Relaxed structures: amorphous As40Ge20Se40

A learned potential made each cell by melting and quenching, and set its density. DFT then relaxed only the atoms.

A cell of the glass (32 As, 16 Ge and 32 Se atoms), relaxed in r2SCAN-D3:
80
Lattice="13.2082 0 0 0 13.2082 0 0 0 13.2082" pbc="T T T"
Ge 4.855 9.255 0.087
As 4.457 3.807 0.33
Ge 7.86 11.234 0.627
As 9.505 3.444 0.701
Ge 0.733 0.525 0.932
As 7.68 5.071 0.98
As 2.628 7.104 1.037
Se 8.429 8.932 1.041
As 8.104 1.535 1.367
Se 5.045 7.296 1.408
Se 5.572 11.194 1.381
Se 13.151 11.578 1.403
As 9.577 12.735 1.485
Se 12.46 2.187 1.835
Ge 10.673 8.667 1.832
As 2.036 10.491 1.934
Se 10.756 6.323 2.15
As 6.054 3.648 2.314
Se 2.61 0.957 2.361
Ge 0.978 8.292 2.717
Se 1.573 4.671 3.267
Ge 1.029 2.399 3.383
Se 11.443 9.76 3.804
As 9.176 12.128 3.908
As 6.21 5.546 4.002
As 10.277 1.918 4.646
Se 11.299 12.943 4.704
Se 8.063 0.944 4.778
Se 4.198 6.555 4.8
Se 1.775 8.761 5.04
As 3.984 11.997 4.976
Se 12.141 6.071 5.343
As 2.621 4.863 5.446
Ge 10.957 8.109 5.532
Se 1.175 1.378 5.59
As 8.516 7.745 5.57
As 6.965 4.05 5.836
As 4.921 9.87 5.797
Ge 1.093 6.772 6.076
As 7.111 10.752 6.159
Se 5.009 0.587 6.442
As 8.932 5.444 6.523
As 2.193 11.541 6.705
Se 10.767 2.722 6.887
Ge 12.829 1.725 7.375
Se 11.856 9.155 7.439
As 8.049 8.982 7.637
Se 5.446 4.104 7.665
As 9.994 10.594 7.784
Ge 6.44 12.333 7.887
As 3.643 9.882 7.955
As 3.167 0.212 8.097
As 5.151 6.429 8.247
Se 1.157 7.154 8.417
Se 8.375 0.482 8.475
Se 12.856 12.842 8.558
As 2.846 5.502 8.809
Se 8.478 5.797 8.778
Se 0.151 3.116 9.237
As 4.52 11.73 9.36
As 10.686 5.082 10.199
Se 10.238 10.52 10.165
Ge 12.774 1.13 10.451
Ge 9.216 12.653 10.472
As 7.273 2.871 10.656
Ge 5.296 6.501 10.747
Se 3.012 5.954 11.207
Se 6.042 8.754 11.226
Ge 9.602 3.18 11.43
Se 9.478 6.617 11.629
As 7.172 12.064 11.617
As 10.7 0.96 11.731
Se 1.459 0.898 11.882
As 6.36 4.637 12.142
Se 12.682 4.92 12.073
Ge 6.927 1.176 12.421
Se 4.616 1.515 12.898
As 2.43 9.27 13.022
Ge 11.389 6.531 13.053
Se 12.169 8.801 13.173

A cell of the glass (32 As, 16 Ge and 32 Se atoms), relaxed in r2SCAN-D3:
80
Lattice="13.2082 0 0 0 13.2082 0 0 0 13.2082" pbc="T T T"
As 4.026 9.575 0.103
As 6.239 8.405 0.324
As 0.837 0.912 0.682
As 0.034 10.733 0.655
Se 8.782 1.987 0.772
Ge 12.586 6.467 0.85
Se 1.004 3.308 1.011
As 7.786 5.662 1.047
As 5.436 6.149 1.034
Se 4.584 1.548 1.196
Se 7.716 11.458 1.566
As 10.939 11.057 1.658
Ge 13.153 8.633 1.994
As 3.83 12.731 2.216
As 8.041 3.648 2.385
Ge 7.119 9.273 2.496
Se 10.843 13.2 2.774
As 12.981 0.958 3.023
Ge 5.836 2.597 2.963
Ge 6.022 12.158 3.067
Se 1.979 8.497 3.268
Se 11.446 9.498 3.475
As 8.519 7.464 3.55
Se 6.285 6.572 3.956
Se 0.84 12.243 3.974
Se 4.176 3.808 4.118
Se 5.653 10.083 4.207
Se 6.685 0.795 4.371
As 2.848 0.273 4.461
Se 12.442 6.026 4.572
As 1.686 6.581 4.697
Se 7.229 3.764 5.663
Ge 9.269 11.07 5.654
As 8.951 8.505 5.841
As 5.349 6.92 6.177
Ge 11.529 8.308 6.309
As 0.546 1.846 6.428
As 3.582 11.965 6.423
As 5.089 4.4 6.503
Se 1.639 8.101 6.57
Se 11.467 2.73 6.68
Ge 12.538 4.831 6.683
As 7.308 12.044 6.913
Se 1.53 4 7.114
Ge 7.583 7.021 7.219
Se 8.478 0.951 7.304
As 1.292 11.511 7.283
As 8.479 4.7 7.437
Se 10.939 10.98 7.496
Se 4.323 0.494 7.924
Se 11.5 6.407 8.17
As 0.554 0.329 8.487
As 2.19 6.786 8.503
As 6.639 4.069 8.882
Se 7.379 10.993 9.037
As 3.588 8.644 9.271
Se 7.609 7.787 9.489
Ge 1.96 10.482 9.458
Ge 9.653 11.522 9.457
Ge 9.046 0.702 9.607
As 2.693 0.874 9.611
Se 12.957 9.43 9.825
Ge 0.047 6.855 10.012
As 9.788 2.946 10.385
Se 0.038 3.645 10.52
As 7.28 5.669 10.553
Se 7.114 0.664 11.024
Se 3.809 3.859 11.108
As 2.439 12.12 11.227
Ge 3.529 7.833 11.592
Se 9.932 10.862 11.741
Se 4.675 11.259 11.673
As 5.041 5.85 11.769
As 7.799 2.776 11.939
Ge 11.954 9.662 12.041
Ge 1.684 4.22 12.13
As 11.518 2.962 12.163
Se 12.162 0.668 12.388
Se 11.071 7.493 12.495
Se 1.731 6.544 12.862

A cell of the glass (32 As, 16 Ge and 32 Se atoms), relaxed in r2SCAN-D3:
80
Lattice="13.2082 0 0 0 13.2082 0 0 0 13.2082" pbc="T T T"
As 12.439 3.84 0.047
As 5.19 5.73 0.221
As 6.713 9.023 0.151
As 2.963 8.443 0.541
Ge 12.004 10.176 1.017
Ge 1.762 12.09 1.024
Se 12.3 7.831 1.189
Se 10.304 1.071 1.302
As 6.116 1.386 1.373
As 8.221 13.182 1.513
Se 8.641 5.07 1.775
Se 9.769 10.321 1.836
Ge 3.397 3.011 1.879
Ge 3.004 0.579 2.309
As 4.593 8.77 2.389
As 5.082 6.308 2.595
As 7.508 7.064 2.63
Se 0.533 10.792 2.629
Ge 10.338 7.984 2.707
Se 5.146 12.801 2.657
Se 5.57 3.221 2.919
Se 1.718 4.305 2.865
Ge 12.859 0.289 3.414
Se 11.869 2.842 3.774
Se 1.948 0.781 4.465
As 2.101 6.966 4.824
As 3.992 8.562 4.78
As 10.917 9.435 4.877
Ge 0.934 3.177 4.973
Se 12.048 5.709 4.971
Se 7.647 6.694 5.003
Se 8.506 1.264 5.168
Se 7.073 10.522 5.233
Se 2.888 10.617 5.169
Ge 9.176 12.042 5.278
Ge 8.622 8.812 5.543
Ge 10.793 1.72 5.587
Se 12.11 12.973 5.749
Se 3.468 5.302 5.898
Ge 11.921 7.721 6.234
As 10.17 4.928 6.352
As 1.097 8.095 6.851
Se 5.153 13.093 7.136
Se 11.148 3.074 7.541
Ge 2.51 10.153 7.565
As 5.448 2.226 7.822
Ge 3.504 6.389 8.007
Se 8.723 8.151 7.973
As 10.679 6.69 8.107
Se 4.446 8.525 8.054
Se 9.208 12.182 8.059
Se 1.191 6.518 8.618
As 12.652 10.543 8.716
Ge 6.899 12.63 8.659
Ge 10.083 10.071 8.998
Se 12.451 12.771 9.3
Se 7.16 1.651 9.436
As 3.583 3.011 9.373
Se 4.827 5.083 9.466
Se 6.068 10.825 9.934
As 1.748 0.013 10.756
Se 10.496 2.141 10.807
As 2.316 10.784 10.758
As 12.683 3.236 10.868
As 0.086 9.733 11.014
Se 8.106 5.946 11.249
As 4.714 2.617 11.539
As 9.755 9.703 11.461
Se 12.24 5.477 11.552
Ge 7.544 10.709 11.786
Se 3.896 0.465 12.068
As 11.986 11.532 12.117
As 4.849 7.84 12.159
Se 7.625 13.003 12.381
As 0.311 0.13 12.745
As 8.772 7.724 12.707
As 3.288 4.183 12.892
As 10.05 2.942 13.002
As 7.422 4.434 13.018
As 3.387 10.75 12.972

A cell of the glass (32 As, 16 Ge and 32 Se atoms), relaxed in r2SCAN-D3:
80
Lattice="13.2082 0 0 0 13.2082 0 0 0 13.2082" pbc="T T T"
As 2.149 12.447 0.037
Se 8.378 3.126 0.332
Se 5.941 13.13 0.317
Se 6.288 6.49 0.537
Ge 6.874 10.762 0.536
Se 4.304 3.34 0.785
Se 9.575 8.406 1.129
As 10.395 6.189 1.302
Ge 11.314 0.452 1.503
As 11.724 2.843 1.558
Se 12.951 10.419 1.637
Ge 4.197 9.572 1.703
Se 12.655 6.808 1.812
Se 3.053 11.656 2.091
Se 2.906 7.644 2.174
Se 9.147 12.94 2.213
Ge 9.492 3.199 2.496
Ge 11.5 8.78 2.549
Se 6.185 9.886 2.841
Se 1.873 3.737 3.054
As 12.547 12.226 3.076
As 6.397 1.812 3.64
As 9.586 5.365 3.579
Ge 12.904 3.225 3.664
As 8.89 1.38 4.001
Se 6.126 4.152 4.083
As 3.935 7.107 4.272
As 1.24 13.087 4.38
As 10.422 9.344 4.726
Se 11.587 4.939 4.808
Ge 1.952 5.573 4.879
As 0.978 9.262 4.99
As 11.291 11.633 5.116
Se 12.815 1.457 5.317
As 3.385 9.302 5.384
As 7.564 12.404 5.633
As 5.535 0.681 5.705
As 0.392 11.416 6.127
Ge 5.535 4.29 6.445
Se 7.031 10.246 6.486
Se 3.207 4.507 6.713
As 0.433 7.58 6.674
As 11.186 8.068 6.771
As 8.484 2.352 6.867
As 6.133 2.207 7.538
As 8.874 13.2 7.596
Se 6.676 6.071 7.702
As 3.713 8.618 7.768
Se 11.194 10.179 7.915
Se 9.551 3.62 8.61
As 1.423 8.556 8.724
Ge 6.462 10.784 8.728
Se 4.096 10.744 8.878
As 12.202 1.523 9.084
Se 7.166 12.983 9.293
Se 0.639 12.992 9.449
Ge 7.737 4.907 9.494
As 0.911 3.024 9.648
As 2.262 6.38 9.712
Se 4.177 3.514 10.171
Se 7.694 9.356 10.226
As 11.47 9.513 10.212
As 9.472 10.985 10.331
As 0.072 5.278 10.395
As 6.464 3.212 10.787
Se 8.995 6.29 10.944
Se 10.715 1.433 10.996
Ge 12.911 11.429 10.996
Ge 5.266 7.377 11.592
Se 2.79 7.172 11.887
Se 1.623 10.465 11.943
As 4.242 13.015 11.909
As 0.979 2.342 12.005
Ge 3.481 2.192 12.058
Ge 10.226 4.589 12.278
Ge 11.458 12.858 12.386
Se 0.755 4.675 12.625
Se 4.865 9.698 12.594
Se 9.504 11.522 12.653
Ge 6.224 4.293 13.013

A cell of the glass (32 As, 16 Ge and 32 Se atoms), relaxed in r2SCAN-D3:
80
Lattice="13.2082 0 0 0 13.2082 0 0 0 13.2082" pbc="T T T"
As 1.889 2.337 0.03
Se 7.379 5.169 0.14
As 2.467 6.67 0.061
Se 10.981 5.659 0.334
Se 0.65 8.183 0.521
As 4.23 8.419 0.602
As 4.686 12.223 0.581
Se 8.702 8.871 0.772
As 7.814 11.651 0.768
As 6.541 0.553 1.196
As 2.251 9.73 1.425
Ge 9.212 4.564 1.531
As 0.331 3.866 1.674
Se 9.505 2.238 1.756
Ge 2.173 5.338 2.101
As 3.014 1.736 2.239
Se 4.13 3.856 2.524
Se 10.619 11.462 2.504
As 5.075 7.932 2.948
Ge 9.732 9.269 2.926
As 6.003 10.217 3.33
Se 12.992 0.493 3.436
Ge 2.806 8.592 3.535
As 1.057 2.538 3.626
Se 8.901 5.676 3.591
As 11.89 8.314 3.608
As 6.845 13.202 3.572
Ge 9.224 12.661 4.004
As 11.246 5.94 4.115
Se 1.694 6.55 4.109
Se 7.102 2.185 4.493
As 7.92 9.296 4.63
Ge 11.096 0.829 4.887
Se 2.495 10.237 5.218
Ge 4.802 10.904 5.458
Se 3.936 0.017 5.58
Se 10.92 3.072 5.676
Se 8.763 11.166 5.846
Ge 5.409 1.813 6.101
As 11.727 8.855 6.076
Se 4.148 3.862 6.272
As 10.641 6.631 6.448
Se 4.5 7.552 6.582
As 6.795 6.691 6.678
As 0.754 7.824 6.732
As 12.84 5.63 6.993
Se 11.298 13.047 7.073
Se 1.077 2.347 7.544
Ge 11.935 2.048 7.575
As 5.041 9.654 7.645
As 7.334 8.732 8.04
Se 6.277 1.765 8.307
Ge 5.105 3.824 8.482
Se 0.448 11.19 8.633
As 6.979 5.411 8.82
Ge 0.691 8.851 9
Se 2.363 5.929 9.112
Ge 13.168 5.69 9.394
Se 10.952 2.89 9.591
As 1.383 2.216 9.926
Se 3.846 12.79 9.909
As 3.177 3.961 10.15
As 6.571 7.497 10.105
Se 2.744 8.971 10.281
Ge 2.128 11.267 10.33
Se 12.343 7.692 10.4
Se 8.948 7.549 10.586
Se 7.1 12.624 10.693
As 12.812 3.734 10.841
Se 10.669 11.459 11.05
As 12.477 13.041 11.041
Se 5.432 2.333 11.893
Ge 8.993 12.737 12.143
Ge 3.672 0.606 12.16
As 6.171 10.968 12.228
Se 0.98 11.902 12.339
As 9.818 1.877 12.56
As 3.83 3.941 12.647
Ge 9.027 6.819 12.833
Se 12.037 1.129 13.02

A cell of the glass (32 As, 16 Ge and 32 Se atoms), relaxed in r2SCAN-D3:
80
Lattice="13.2082 0 0 0 13.2082 0 0 0 13.2082" pbc="T T T"
As 2.237 6.158 0.125
As 0.782 11.866 0.06
Se 5.84 12.617 0.332
Se 9.835 5.23 0.402
As 4.297 7.456 0.425
Ge 11.265 0.081 0.901
Se 3.188 4.193 1.07
As 2.724 10.409 1.055
As 7.28 8.751 1.195
Se 7.078 3.18 1.288
Ge 11.361 6.66 1.469
Ge 0.895 8.907 1.628
As 8.958 10.398 1.882
Ge 7.504 12.384 2.037
As 8.178 5.134 2.188
Se 9.275 0.739 2.501
As 13.078 5.357 2.579
Se 12.726 10.477 2.825
As 3.383 1.69 3.387
As 10.338 7.642 3.45
As 5.927 8.959 3.397
As 0.992 7.312 3.516
As 9.718 3.854 3.739
Se 5.131 5.494 3.768
Se 2.05 12.96 3.756
Se 6.125 12.228 3.961
As 11.362 5.57 4.4
As 12.293 8.719 4.428
Se 1.967 3.364 4.451
As 7.566 10.387 4.504
Ge 10.372 12.74 4.738
Se 11.958 1.458 4.963
Se 5.096 1.941 5.129
As 6.035 7.207 5.139
Ge 4.055 4.05 5.374
Ge 0.692 0.295 5.692
As 8.388 4.112 5.845
As 8.341 6.614 5.914
Se 3.786 10.938 6.172
Se 8.607 0.408 6.333
Se 0.092 11.379 6.577
As 7.608 9.68 6.804
As 3.333 7.416 6.947
Se 2.113 1.361 7.3
Se 10.34 4.16 7.34
Se 1.193 4.848 7.446
As 3.603 5.022 7.629
Ge 5.404 10.238 7.749
As 0.951 7.237 7.779
As 2.017 10.857 7.884
Ge 8.257 11.841 7.873
Se 7.387 6.483 8.148
Se 6.576 2.073 8.314
Se 4.484 8.302 8.858
Ge 9.312 5.461 9.038
As 2.534 12.959 9.007
Se 10.235 11.645 9.225
Ge 8.893 1.795 9.401
As 6.182 11.927 9.402
As 6.11 3.85 9.768
Se 10.451 7.382 9.906
As 1.438 7.644 10.176
Ge 0.371 0.128 10.331
Se 8.459 4.031 10.77
As 7.257 10.09 10.754
As 2.08 5.364 10.977
Ge 12.497 6.838 10.99
Se 0.207 10.945 11.153
Ge 8.911 11.824 11.226
Se 5.11 2.467 11.446
Se 13.01 4.573 11.394
As 8.414 0.917 11.833
Se 10.768 1.366 12.105
Se 5.839 6.217 12.22
As 3.743 9.439 12.264
Se 1.698 0.669 12.47
Ge 5.994 10.304 12.878
Se 12.275 8.243 13.063
Se 10.269 11.044 13.107
Ge 5.305 4.095 13.163
